Relaxed structures from a DFT study of these cases:
- an O vacancy near the interface of amorphous Al2O3 on amorphous In3GaZn2O8
- an O vacancy with added 2 H near the interface of amorphous Al2O3 on amorphous In3GaZn2O8

They can include metastable forms and reference structures, such as a clean host or a free molecule. Learned potentials proposed many of the starting structures, and made any amorphous part.

A periodic cell (Al52Ga10H2In30O157Zn20, charge +2), relaxed in r2SCAN:
271
Lattice="11 0 0 0 11 0 0 0 26.1985" pbc="T T T"
O 0.389 10.049 0.181
In 8.384 3.668 0.272
O 7.557 9.464 0.288
In 2.723 3.659 0.604
O 5.592 7.153 0.606
Zn 3.656 0.319 0.768
Zn 6.988 0.251 0.841
O 1.239 7.652 0.911
O 9.344 5.417 0.984
O 5.971 3.227 1.129
Ga 5.798 5.271 1.076
In 3.521 7.446 1.095
In 9.397 9.122 1.165
In 0.348 5.796 1.289
O 3.891 5.231 1.4
Zn 0.082 2.481 1.516
O 9.211 2.476 1.713
O 3.213 9.655 1.734
O 3.333 2.019 1.899
Zn 1.309 9.852 1.995
O 1.127 3.962 2.256
O 5.819 0.158 2.402
O 0.874 0.902 2.493
O 8.847 10.684 2.472
O 6.64 5.681 2.741
Zn 8.574 5.896 2.72
In 5.353 2.184 2.777
O 9.42 7.74 2.759
O 3.935 7.258 3.158
H 10.994 7.119 3.293
Ga 10.316 0.294 3.415
Zn 4.056 5.18 3.4
O 0.75 6.503 3.367
Ga 2.361 1.594 3.469
Zn 8.792 2.884 3.527
In 4.243 9.47 3.576
O 0.207 9.639 3.652
O 7.143 2.019 3.938
O 9.454 4.63 4.015
O 6.13 8.944 4.141
In 7.183 10.77 4.104
O 4.688 3.56 4.188
O 3.529 0.385 4.264
In 0.62 4.41 4.31
Zn 2.365 7.137 4.377
Ga 9.569 8.489 4.471
O 9.961 1.607 4.588
In 6.34 6.893 4.576
O 2.596 5.289 4.807
O 1.746 2.59 4.88
O 2.928 8.752 5.229
O 8.334 7.254 5.274
Zn 1.159 9.511 5.374
O 8.839 10.049 5.354
In 6.293 2.906 5.653
O 6.828 5.005 5.689
O 10.753 8.178 5.932
Zn 4.307 0.517 6.037
O 6.382 0.495 5.979
In 8.937 5.041 6.087
In 3.126 3.943 6.229
O 0.099 4.902 6.261
O 5.058 6.91 6.251
In 9.149 1.056 6.436
Zn 1.182 1.598 6.543
O 4.484 2.387 6.583
O 8.131 2.967 6.735
O 1.142 10.672 6.868
Zn 0.386 6.606 7.042
In 3.885 8.277 7.175
In 8.825 8.336 7.17
Zn 5.854 5.514 7.335
O 10.595 2.007 7.499
O 4.285 10.322 7.587
O 2.111 2.862 7.725
O 9.412 6.373 7.741
O 1.778 7.776 7.847
In 6.393 10.763 8.021
O 4.173 4.723 8.075
O 7.075 8.72 8.151
Ga 0.925 9.476 8.217
O 8.386 0.42 8.276
In 3.993 2.553 8.697
O 5.97 1.737 8.841
In 7.785 2.798 8.838
O 10.168 9.124 8.816
O 6.833 4.836 8.913
In 0.381 3.027 9.104
Zn 8.63 5.589 9.342
O 4.329 8.086 9.296
O 9.447 3.84 9.708
Zn 2.305 7.494 9.82
O 1.769 9.661 9.848
In 3.905 10.128 9.895
O 3.223 1.09 9.976
In 9.288 0.053 10.115
In 4.861 5.173 10.078
In 6.569 8.268 10.168
O 6.021 10.335 10.214
O 10.838 1.352 10.366
O 1.865 3.713 10.378
O 8.523 7.213 10.449
Ga 10.194 8.035 10.404
O 0.566 6.888 10.615
Zn 1.467 0.442 10.68
O 4.661 3.209 10.695
O 7.975 1.636 10.793
Zn 5.98 1.542 10.878
O 3.229 6.277 11.047
O 6.03 6.459 11.204
O 9.871 9.53 11.514
Ga 3.033 2.718 11.561
In 9.254 2.894 11.841
In 1.458 5.276 11.836
O 3.716 9.528 12.011
Zn 7.918 6.323 12.16
O 2.108 1.274 12.32
In 4.476 7.458 12.301
O 10.858 3.985 12.397
O 6.267 8.625 12.541
O 7.963 4.473 12.564
O 5.292 1.257 12.665
O 2.925 4.05 12.838
Zn 5.467 10.372 12.798
O 10.019 1.384 13.284
Ga 9.924 8.984 13.298
O 8.693 7.578 13.467
Ga 0.839 1.44 13.599
In 2.442 9.471 13.642
O 0.621 8.371 13.705
O 0.928 5.65 14.002
O 3.404 7.534 14.001
Al 10.956 4.219 14.123
Ga 5.881 2.077 14.175
O 5.692 3.917 14.234
Al 7.55 4.202 14.265
O 7.699 2.398 14.447
Zn 3.852 4.488 14.358
In 7.122 8.496 14.531
O 6.312 10.416 14.641
O 1.296 10.947 14.573
O 0.913 2.879 14.738
O 9.404 9.931 14.81
Al 0.755 7.082 14.925
O 9.435 4.503 14.974
In 9.151 1.086 15.209
O 7.285 5.707 15.323
O 3.063 9.393 15.712
O 10.21 7.249 15.829
Al 3.642 7.641 15.843
O 5.238 1.572 15.896
O 4.05 5.768 15.889
Al 8.975 5.963 15.926
O 5.624 7.681 15.907
O 1.92 6.892 16.207
Al 6.135 0.061 16.25
O 2.999 3.526 16.277
Al 9.763 8.952 16.286
Al 1.813 10.529 16.257
Al 5.776 5.846 16.362
Al 1.218 2.648 16.495
O 8.078 8.464 16.593
O 10.382 2.069 16.713
Al 2.38 5.199 16.674
O 7.812 0.403 16.767
O 2.046 1.146 16.875
Al 4.54 2.87 16.933
O 0.281 9.718 16.928
O 0.636 4.319 17.066
O 5.742 4.179 17.211
Al 9.781 3.587 17.435
O 5.503 9.856 17.375
O 8.893 5.164 17.506
Al 6.54 8.282 17.457
O 8.044 2.89 17.845
O 3.864 7.766 17.84
O 6.625 6.414 17.947
Al 7.274 4.468 18.103
O 2.588 10.266 18.216
Al 7.913 1.227 18.324
Al 4.09 9.422 18.317
O 4.203 2.028 18.433
O 2.555 5.32 18.427
Al 2.539 1.141 18.692
Al 0.83 9.624 18.655
O 1.421 2.581 18.812
Al 2.714 6.979 18.917
Al 1.124 4.39 19.07
O 6.471 0.613 19.172
O 10.181 3.517 19.246
O 1.332 8.011 19.162
O 6.833 8.569 19.22
O 10.156 9.104 19.28
O 9.322 0.898 19.361
Al 10.88 1.868 19.533
O 0.058 5.758 19.525
O 0.782 0.216 19.552
Al 7.227 6.842 19.661
Al 5.064 1.557 19.936
O 7.516 4.762 19.871
Al 10.677 7.461 19.926
Al 9.442 5.073 20.03
O 8.931 6.842 20.049
O 4.538 9.395 20.118
Al 6.388 10.02 20.256
Al 9.48 10.371 20.253
O 3.348 0.899 20.405
O 3.447 6.812 20.514
O 1.914 4.308 20.85
O 5.942 6.42 20.843
O 5.926 2.854 20.922
O 7.972 10.238 21.071
Al 4.835 7.799 21.23
O 0.446 1.917 21.284
Al 6.135 4.67 21.269
Al 0.961 0.205 21.415
O 5.566 0.38 21.401
Al 3.801 10.494 21.485
Al 2.982 5.511 21.597
O 0.17 7.483 21.646
O 2.078 9.847 21.573
O 10.419 10.43 21.731
O 9.761 4.78 21.777
O 6.174 8.786 21.943
Al 1.437 3.107 22.031
Al 6.485 1.713 22.226
O 4.391 4.575 22.174
Al 1.739 8.162 22.361
O 3.662 8.314 22.549
Al 0.174 5.832 22.596
Al 7.563 9.533 22.625
O 8.178 2.173 22.712
O 7.163 4.793 22.807
O 1.966 6.344 22.77
Al 8.728 3.904 22.901
O 2.786 2.398 22.994
O 0.709 4.088 23.245
O 3.972 10.906 23.324
Al 10.489 10.009 23.412
O 1.001 0.394 23.477
Al 4.182 3.383 23.469
O 9.004 8.91 23.451
O 7.062 0.01 23.612
O 5.625 2.351 23.658
Al 2.643 0.866 23.894
O 0.744 8.788 23.92
O 10.303 6.175 24.092
O 5.023 6.415 24.067
Al 4.236 7.92 24.146
Al 8.36 1.195 24.234
Al 6.567 5.735 24.206
Al 9.255 7.452 24.427
Al 5.411 10.79 24.35
O 9.8 0.252 24.581
O 9.35 3.661 24.552
O 7.58 7.094 24.803
O 5.474 9.083 24.763
Al 0.107 3.916 24.851
O 4.093 3.385 25.249
Al 0.491 0.638 25.328
O 2.997 8.197 25.354
O 2.331 0.694 25.591
Al 5.744 2.585 25.585
O 6.65 4.623 25.58
Al 1.294 8.599 25.589
O 7.511 1.812 25.659
O 5.22 0.755 25.829
O 0.317 2.347 25.765
Al 6.575 8.192 25.82
O 1.232 4.822 25.875
H 9.857 8 25.93

A periodic cell (Al52Ga10H2In30O157Zn20, charge +2), relaxed in r2SCAN:
271
Lattice="11 0 0 0 11 0 0 0 26.1985" pbc="T T T"
In 8.293 3.513 0.249
O 0.34 9.969 0.233
O 7.517 9.421 0.285
In 2.628 3.684 0.629
O 5.569 7.094 0.612
Zn 6.884 0.184 0.825
Zn 3.595 0.308 0.774
O 9.105 5.304 0.878
Ga 5.759 5.204 1.041
O 1.207 7.507 0.993
O 5.928 3.152 1.129
In 3.505 7.398 1.141
In 0.059 5.769 1.163
In 9.364 9.123 1.162
O 3.862 5.197 1.415
Zn 0.043 2.371 1.602
O 9.17 2.381 1.694
O 3.183 9.632 1.748
O 3.256 2.019 1.907
Zn 1.304 9.97 2.019
O 0.969 4.053 2.227
O 5.788 0.09 2.432
O 9.553 7.479 2.428
O 0.819 0.837 2.632
O 8.839 10.585 2.566
O 6.542 5.616 2.748
Zn 8.468 5.777 2.674
In 5.323 2.115 2.798
H 0.983 7.227 2.825
O 3.973 7.269 3.186
Zn 4.179 5.179 3.405
Ga 2.338 1.558 3.506
Zn 8.834 2.827 3.513
In 4.305 9.501 3.55
O 0.237 9.494 3.645
Ga 10.218 0.091 3.701
O 0.782 6.789 3.677
O 7.157 1.988 3.922
O 9.48 4.613 3.973
O 4.729 3.528 4.191
Ga 10.166 7.842 4.178
O 6.17 8.944 4.195
In 7.246 10.74 4.164
O 3.58 0.413 4.267
In 0.664 4.419 4.294
O 10.04 1.658 4.59
In 6.429 6.915 4.572
Zn 2.614 7.111 4.632
O 2.662 5.243 4.78
O 1.779 2.615 4.891
O 8.546 7.237 5.029
O 3.024 8.841 5.273
Zn 1.221 9.518 5.396
O 8.986 10.278 5.433
In 6.321 2.927 5.619
O 6.878 5.063 5.662
O 10.859 8.164 5.927
O 6.374 0.501 5.986
Zn 4.333 0.536 6.058
In 8.986 5.039 6.065
In 3.15 3.93 6.245
O 0.145 4.975 6.214
O 5.043 6.904 6.195
In 9.192 1.147 6.473
Zn 1.193 1.633 6.558
O 4.537 2.409 6.607
O 8.121 3.02 6.734
In 8.921 8.478 6.894
O 1.131 10.713 6.864
Zn 0.407 6.633 7.115
In 3.976 8.325 7.192
Zn 5.862 5.52 7.303
O 10.616 2.195 7.45
O 4.319 10.367 7.637
O 9.399 6.455 7.654
O 2.151 2.853 7.753
O 1.835 7.81 7.856
O 7.161 8.759 7.953
In 6.458 10.803 8.021
O 4.182 4.748 8.065
Ga 0.961 9.512 8.227
O 8.413 0.563 8.344
In 4.023 2.563 8.716
O 10.199 9.16 8.771
O 5.983 1.751 8.904
In 7.797 2.823 8.852
O 6.842 4.874 8.885
In 0.392 3.048 9.139
Zn 8.657 5.627 9.257
O 4.428 8.076 9.268
O 9.447 3.88 9.715
Zn 2.298 7.535 9.825
O 1.847 9.667 9.841
In 3.989 10.146 9.913
O 3.284 1.106 10.023
In 6.604 8.206 9.954
In 4.844 5.226 10.054
In 9.269 0.088 10.18
O 6.126 10.254 10.174
O 10.885 1.321 10.31
Ga 10.183 8.066 10.339
O 1.874 3.759 10.383
O 8.524 7.228 10.4
O 0.547 6.905 10.584
Zn 1.517 0.443 10.681
O 4.66 3.272 10.714
O 7.974 1.684 10.849
Zn 5.983 1.66 10.928
O 3.224 6.334 11.043
O 6.041 6.506 11.154
O 9.876 9.53 11.505
Ga 3.025 2.756 11.569
In 1.45 5.321 11.84
In 9.219 2.962 11.875
O 3.741 9.547 12.013
Zn 7.889 6.384 12.136
O 2.101 1.312 12.323
In 4.51 7.489 12.298
O 10.862 3.997 12.393
O 7.931 4.526 12.572
O 6.268 8.604 12.63
O 5.304 1.252 12.675
O 2.912 4.092 12.839
Zn 5.514 10.368 12.81
O 10.002 1.392 13.275
Ga 9.918 8.975 13.289
O 8.7 7.572 13.474
Ga 0.822 1.442 13.594
In 2.45 9.463 13.639
O 0.617 8.376 13.714
O 0.911 5.663 14.001
O 3.406 7.528 13.994
Al 10.95 4.226 14.122
Ga 5.875 2.07 14.197
O 5.675 3.913 14.243
Al 7.527 4.221 14.268
O 7.692 2.414 14.444
Zn 3.847 4.517 14.352
In 7.124 8.497 14.562
O 1.296 10.946 14.561
O 0.897 2.88 14.736
O 6.322 10.437 14.664
O 9.39 9.924 14.809
Al 0.735 7.087 14.934
O 9.424 4.508 14.967
In 9.125 1.077 15.202
O 7.269 5.708 15.341
O 3.043 9.38 15.718
O 10.19 7.246 15.842
Al 3.626 7.63 15.843
O 5.222 1.57 15.911
O 4.032 5.761 15.899
Al 8.964 5.952 15.934
O 5.604 7.675 15.931
O 1.902 6.88 16.211
Al 6.116 0.057 16.274
O 2.971 3.519 16.287
Al 9.741 8.949 16.291
Al 1.79 10.518 16.252
Al 5.757 5.843 16.377
Al 1.194 2.638 16.491
O 8.058 8.468 16.613
O 10.358 2.056 16.706
Al 2.359 5.189 16.684
O 7.796 0.396 16.78
O 2.019 1.134 16.874
Al 4.513 2.868 16.938
O 0.259 9.709 16.927
O 0.609 4.301 17.078
O 5.717 4.172 17.218
Al 9.755 3.566 17.442
O 5.474 9.847 17.392
O 8.872 5.145 17.511
Al 6.517 8.272 17.473
O 8.017 2.875 17.855
O 3.834 7.746 17.855
O 6.608 6.399 17.962
Al 7.25 4.455 18.107
O 2.557 10.252 18.219
Al 7.885 1.214 18.337
Al 4.056 9.402 18.324
O 4.172 2.018 18.433
O 2.522 5.301 18.439
Al 2.511 1.125 18.688
Al 0.798 9.6 18.655
O 1.388 2.552 18.826
Al 2.682 6.959 18.931
Al 1.088 4.365 19.074
O 6.439 0.596 19.178
O 1.299 7.991 19.173
O 6.797 8.547 19.237
O 10.153 3.489 19.251
O 10.119 9.072 19.276
O 9.288 0.871 19.374
Al 10.848 1.836 19.54
O 0.021 5.734 19.533
O 0.741 0.179 19.563
Al 7.191 6.819 19.68
Al 5.029 1.538 19.93
O 7.48 4.74 19.878
Al 10.644 7.436 19.94
Al 9.407 5.045 20.038
O 8.895 6.816 20.075
O 4.494 9.367 20.133
Al 6.345 9.998 20.262
Al 9.439 10.335 20.255
O 3.315 0.879 20.396
O 3.399 6.783 20.535
O 5.879 2.832 20.923
O 1.867 4.273 20.859
O 5.898 6.392 20.857
O 7.93 10.201 21.074
O 0.398 1.871 21.293
Al 6.093 4.64 21.272
Al 4.784 7.768 21.257
Al 0.91 0.158 21.424
O 5.524 0.356 21.401
Al 3.76 10.483 21.478
Al 2.934 5.474 21.611
O 2.046 9.815 21.592
O 0.136 7.447 21.664
O 10.375 10.373 21.738
O 9.727 4.721 21.777
Al 1.395 3.06 22.029
O 6.12 8.758 21.961
Al 6.42 1.692 22.23
O 4.339 4.535 22.188
Al 1.702 8.116 22.388
Al 0.128 5.775 22.613
O 3.606 8.249 22.588
Al 7.522 9.491 22.624
O 8.117 2.111 22.7
O 7.129 4.744 22.804
O 1.913 6.288 22.794
Al 8.689 3.84 22.894
O 2.735 2.336 22.996
O 0.664 4.019 23.256
O 3.932 10.861 23.318
O 8.958 8.856 23.443
Al 10.448 9.943 23.419
O 0.941 0.345 23.483
Al 4.11 3.346 23.484
O 7.012 10.946 23.627
O 5.559 2.321 23.665
Al 2.591 0.8 23.895
O 0.707 8.734 23.964
O 10.213 6.102 24.081
O 4.966 6.352 24.088
Al 8.318 1.135 24.224
Al 6.513 5.675 24.201
Al 4.169 7.85 24.186
Al 9.197 7.401 24.422
Al 5.36 10.725 24.353
O 9.312 3.509 24.535
O 9.753 0.183 24.601
O 7.521 7.04 24.795
O 5.401 9.025 24.797
Al 0.06 3.777 24.852
Al 0.446 0.557 25.341
O 3.993 3.325 25.266
O 2.929 8.102 25.407
O 6.557 4.524 25.544
O 2.277 0.567 25.585
O 7.432 1.718 25.644
Al 5.662 2.541 25.578
Al 1.226 8.502 25.651
O 5.151 0.703 25.827
O 0.309 2.257 25.823
Al 6.537 8.139 25.823
O 1.111 4.777 25.858
H 9.838 7.969 25.881

A periodic cell (Al52Ga10H2In30O157Zn20, charge +2), relaxed in r2SCAN:
271
Lattice="11 0 0 0 11 0 0 0 26.1985" pbc="T T T"
O 0.338 10.015 0.191
In 8.312 3.522 0.256
O 7.509 9.44 0.274
In 2.581 3.637 0.598
O 5.553 7.1 0.619
Zn 6.875 0.202 0.807
Zn 3.577 0.295 0.757
O 9.261 5.244 0.897
Ga 5.73 5.197 1.038
O 1.221 7.629 0.992
O 5.888 3.144 1.138
In 3.486 7.412 1.132
In 9.36 9.146 1.136
O 3.818 5.192 1.374
In 0.173 5.837 1.362
Zn 0.024 2.339 1.611
O 9.144 2.313 1.673
O 3.212 9.622 1.74
O 3.254 1.989 1.893
Zn 1.292 9.802 1.988
O 1.017 3.924 2.284
O 5.817 0.066 2.435
O 9.388 7.522 2.424
O 0.826 0.752 2.623
Zn 8.484 5.719 2.614
O 8.867 10.565 2.599
O 6.566 5.577 2.716
In 5.29 2.084 2.805
O 3.999 7.227 3.192
Zn 4.026 5.092 3.323
Ga 2.321 1.52 3.476
Zn 8.814 2.761 3.489
O 0.47 6.429 3.516
In 4.341 9.518 3.52
H 1.365 6.785 3.586
O 0.255 9.392 3.632
Ga 10.282 0.035 3.696
O 7.122 1.972 3.923
O 9.411 4.544 3.993
Ga 10.121 7.782 4.125
O 3.639 0.444 4.236
O 4.675 3.531 4.196
O 6.185 8.913 4.194
In 7.277 10.707 4.161
In 0.579 4.308 4.346
In 6.455 6.878 4.486
O 10.032 1.605 4.58
O 2.59 5.276 4.802
O 1.781 2.554 4.896
Zn 3.29 7 5.024
O 8.527 7.186 5.049
O 3.138 8.877 5.305
Zn 1.276 9.349 5.364
O 9 10.221 5.47
In 6.333 2.93 5.608
O 6.826 5.069 5.665
O 10.884 8.046 5.856
Zn 4.369 0.525 6.038
O 6.405 0.465 5.99
In 8.953 5.051 6.067
In 3.151 3.851 6.171
O 4.971 6.934 6.162
O 0.101 4.862 6.288
In 9.187 1.118 6.466
Zn 1.233 1.534 6.571
O 4.575 2.396 6.607
O 8.137 3.017 6.725
O 1.175 10.618 6.791
In 8.925 8.459 6.888
Zn 0.426 6.573 7.085
Zn 5.817 5.501 7.285
In 4.036 8.421 7.288
O 10.656 2.045 7.486
O 2.167 2.815 7.722
O 9.399 6.463 7.653
O 4.329 10.447 7.689
O 1.86 7.792 7.843
O 4.161 4.756 8.047
O 7.144 8.746 7.971
In 6.474 10.812 8.044
Ga 0.975 9.491 8.204
O 8.414 0.569 8.355
In 4.031 2.579 8.708
O 10.213 9.147 8.743
In 7.8 2.832 8.845
O 5.987 1.768 8.91
O 6.834 4.887 8.867
In 0.399 3.056 9.099
Zn 8.648 5.64 9.247
O 4.439 8.12 9.325
O 9.458 3.892 9.677
Zn 2.301 7.545 9.824
O 1.855 9.693 9.82
O 3.264 1.15 10.041
In 4.854 5.235 10.049
In 6.627 8.238 10.01
In 3.994 10.2 9.969
In 9.272 0.111 10.188
O 6.138 10.287 10.197
Ga 10.192 8.073 10.325
O 10.864 1.374 10.354
O 1.875 3.765 10.357
O 8.536 7.232 10.404
O 0.56 6.922 10.585
Zn 1.487 0.456 10.675
O 4.664 3.287 10.708
O 7.977 1.707 10.847
Zn 5.996 1.705 10.941
O 3.235 6.342 11.036
O 6.05 6.507 11.161
Ga 3.018 2.746 11.547
O 9.884 9.541 11.491
In 1.464 5.324 11.827
In 9.254 2.963 11.854
O 3.747 9.563 12.03
Zn 7.909 6.371 12.134
O 2.093 1.305 12.322
In 4.516 7.496 12.299
O 10.872 4.022 12.385
O 7.943 4.515 12.556
O 6.281 8.621 12.605
O 5.307 1.266 12.678
O 2.916 4.084 12.823
Zn 5.53 10.385 12.816
O 10.005 1.403 13.277
Ga 9.925 8.984 13.281
O 8.706 7.582 13.46
Ga 0.823 1.445 13.6
O 0.624 8.385 13.706
In 2.453 9.479 13.65
O 0.932 5.671 13.998
O 3.414 7.543 13.993
Al 10.961 4.241 14.115
Ga 5.875 2.09 14.198
O 5.679 3.931 14.231
Al 7.538 4.228 14.257
Zn 3.841 4.516 14.345
O 7.691 2.424 14.454
In 7.13 8.497 14.554
O 1.296 10.956 14.574
O 0.903 2.892 14.729
O 6.329 10.435 14.663
O 9.396 9.931 14.801
O 9.431 4.525 14.948
Al 0.744 7.096 14.928
In 9.126 1.086 15.202
O 7.275 5.721 15.326
O 3.047 9.39 15.723
O 10.196 7.256 15.832
Al 3.631 7.638 15.844
O 5.224 1.577 15.908
O 4.036 5.768 15.893
Al 8.97 5.96 15.925
O 5.609 7.682 15.924
O 1.907 6.89 16.21
Al 6.121 0.064 16.27
O 2.978 3.527 16.279
Al 9.747 8.959 16.286
Al 1.795 10.528 16.265
Al 5.763 5.848 16.367
Al 1.196 2.649 16.483
O 8.064 8.474 16.605
O 10.361 2.069 16.697
Al 2.363 5.197 16.683
O 7.801 0.403 16.779
O 2.02 1.149 16.881
Al 4.518 2.875 16.936
O 0.26 9.72 16.932
O 0.616 4.308 17.075
O 5.725 4.179 17.209
Al 9.76 3.572 17.445
O 5.479 9.854 17.387
O 8.875 5.15 17.498
Al 6.523 8.279 17.468
O 8.021 2.882 17.856
O 3.839 7.756 17.851
O 6.613 6.406 17.954
Al 7.254 4.463 18.104
O 2.558 10.263 18.217
Al 7.891 1.22 18.338
Al 4.06 9.413 18.321
O 4.177 2.03 18.432
O 2.526 5.309 18.439
Al 2.514 1.14 18.695
Al 0.801 9.614 18.663
O 1.394 2.567 18.84
Al 2.686 6.97 18.928
Al 1.091 4.376 19.078
O 6.444 0.603 19.176
O 1.304 8.002 19.172
O 6.804 8.556 19.232
O 10.156 3.5 19.251
O 10.125 9.085 19.282
O 9.295 0.883 19.375
O 0.019 5.747 19.517
O 0.747 0.195 19.573
Al 10.853 1.851 19.552
Al 7.196 6.827 19.675
Al 5.035 1.546 19.93
O 7.487 4.749 19.875
Al 10.647 7.446 19.936
Al 9.412 5.056 20.04
O 8.898 6.825 20.076
O 4.5 9.376 20.127
Al 6.353 10.005 20.263
Al 9.446 10.349 20.26
O 3.324 0.885 20.393
O 3.405 6.793 20.529
O 5.903 6.401 20.85
O 5.882 2.843 20.922
O 1.846 4.3 20.878
O 7.937 10.213 21.075
Al 4.793 7.779 21.246
O 0.394 1.893 21.306
Al 6.097 4.652 21.274
Al 0.912 0.178 21.437
O 5.53 0.365 21.401
Al 3.764 10.489 21.477
Al 2.937 5.491 21.612
O 2.048 9.83 21.589
O 0.144 7.449 21.657
O 10.378 10.388 21.745
O 9.745 4.725 21.777
O 6.132 8.767 21.952
Al 1.376 3.088 22.057
Al 6.422 1.703 22.23
O 4.343 4.55 22.181
Al 1.707 8.135 22.38
Al 0.144 5.791 22.61
O 3.62 8.268 22.574
Al 7.529 9.502 22.626
O 8.118 2.13 22.696
O 7.136 4.76 22.806
O 1.928 6.315 22.799
Al 8.696 3.854 22.894
O 2.738 2.356 22.983
O 0.682 4.058 23.299
O 3.934 10.874 23.317
Al 10.448 9.97 23.43
O 0.948 0.367 23.48
Al 4.113 3.361 23.477
O 8.963 8.869 23.458
O 7.015 10.963 23.622
O 5.56 2.335 23.663
Al 2.598 0.825 23.886
O 0.708 8.75 23.939
O 10.223 6.099 24.084
O 4.983 6.359 24.087
Al 8.312 1.162 24.221
Al 6.528 5.68 24.214
Al 4.179 7.856 24.172
Al 5.364 10.728 24.347
Al 9.212 7.407 24.433
O 9.306 3.541 24.539
O 9.756 0.229 24.594
O 7.538 7.039 24.821
O 5.416 9.027 24.782
Al 0.032 3.926 24.9
Al 0.446 0.625 25.334
O 3.99 3.335 25.259
O 2.938 8.127 25.381
O 2.278 0.629 25.578
O 7.422 1.74 25.64
Al 5.652 2.544 25.584
O 6.57 4.536 25.568
Al 1.236 8.539 25.619
O 5.148 0.702 25.824
O 0.331 2.339 25.825
Al 6.534 8.143 25.83
O 1.11 4.872 25.941
H 9.857 7.989 25.877
